Relaxed surfaces of KNiVS4 (P42/mnm)

Miller indices refer to the conventional cell with roughly a = 7.9 Å, c = 11.0 Å. A slab's termination, or an adsorbate's site, needn't be the most stable one. Unless it was free, the lattice is the bulk crystal's, which may come from another functional.

A (001) slab (8 K, 8 Ni, 32 S and 8 V atoms), relaxed in r2SCAN+rVV10+U:
56
Lattice="7.8864 0 0 0 15.7728 0 0 0 26.5366" pbc="T T F"
K 2.055 2.1 8.225
K 2.057 9.977 8.217
S 5.049 2.936 8.82
S 3.017 5.045 8.8
S 5.045 10.822 8.821
S 3.005 12.922 8.805
S 7.731 5.641 10.382
S 7.728 13.525 10.399
V 5.89 1.917 10.505
Ni 3.981 3.954 10.48
V 1.959 5.879 10.462
S 5.663 7.688 10.468
V 5.892 9.805 10.505
Ni 3.98 11.839 10.485
V 1.957 13.764 10.47
S 5.661 15.574 10.469
S 2.176 0.117 10.606
S 0.129 2.151 10.649
Ni 7.865 7.839 10.566
S 2.177 8.005 10.604
S 0.131 10.039 10.645
Ni 7.864 15.724 10.574
S 2.859 4.896 12.141
S 2.866 12.787 12.147
S 4.904 2.844 12.163
S 4.91 10.732 12.165
K 7.826 4.019 13.251
K 3.888 7.809 13.283
K 7.832 11.907 13.254
K 3.883 15.697 13.286
S 0.961 1.099 14.374
S 6.809 6.929 14.389
S 0.966 8.984 14.372
S 6.802 14.82 14.396
S 4.072 1.792 15.887
S 6.119 3.826 15.931
S 4.074 9.677 15.892
S 6.12 11.711 15.932
V 1.947 2.026 16.031
Ni 3.921 3.992 15.962
V 1.949 9.911 16.031
Ni 3.922 11.877 15.97
S 1.718 4.142 16.068
V 5.9 5.952 16.067
S 3.785 6.191 16.137
Ni 0.036 7.877 16.052
S 1.72 12.028 16.069
V 5.902 13.837 16.074
Ni 0.038 15.762 16.056
S 3.788 14.075 16.155
S 1.106 1.007 17.717
S 6.949 6.794 17.731
S 1.102 8.894 17.715
S 6.96 14.671 17.736
K 5.998 1.843 18.312
K 6 9.739 18.319

A (001) slab (4 K, 4 Ni, 16 S and 4 V atoms), relaxed in r2SCAN+rVV10+U with the first 14 atoms held:
28
Lattice="7.8864 0 0 0 7.8864 0 0 0 25.4657" pbc="T T F"
Ni 0 0 10.524
S 5.686 0.156 10.524
V 1.969 1.969 10.524
S 7.73 2.2 10.524
Ni 3.943 3.943 10.524
S 0.156 5.686 10.524
V 5.917 5.917 10.524
S 2.2 7.73 10.524
S 2.914 2.914 12.197
S 4.972 4.972 12.197
K 3.943 0 13.268
K 0 3.943 13.268
S 6.857 1.029 14.339
S 1.029 6.857 14.339
K 3.943 0 8.079
K 0 3.943 8.079
S 2.885 2.885 8.782
S 5.002 5.002 8.782
Ni 0 0 16.003
S 3.787 1.744 16.019
V 5.91 1.976 16.025
S 1.744 3.787 16.019
Ni 3.943 3.943 15.987
S 6.143 4.099 16.019
V 1.976 5.91 16.025
S 4.099 6.143 16.019
S 6.865 1.021 17.662
S 1.021 6.865 17.662
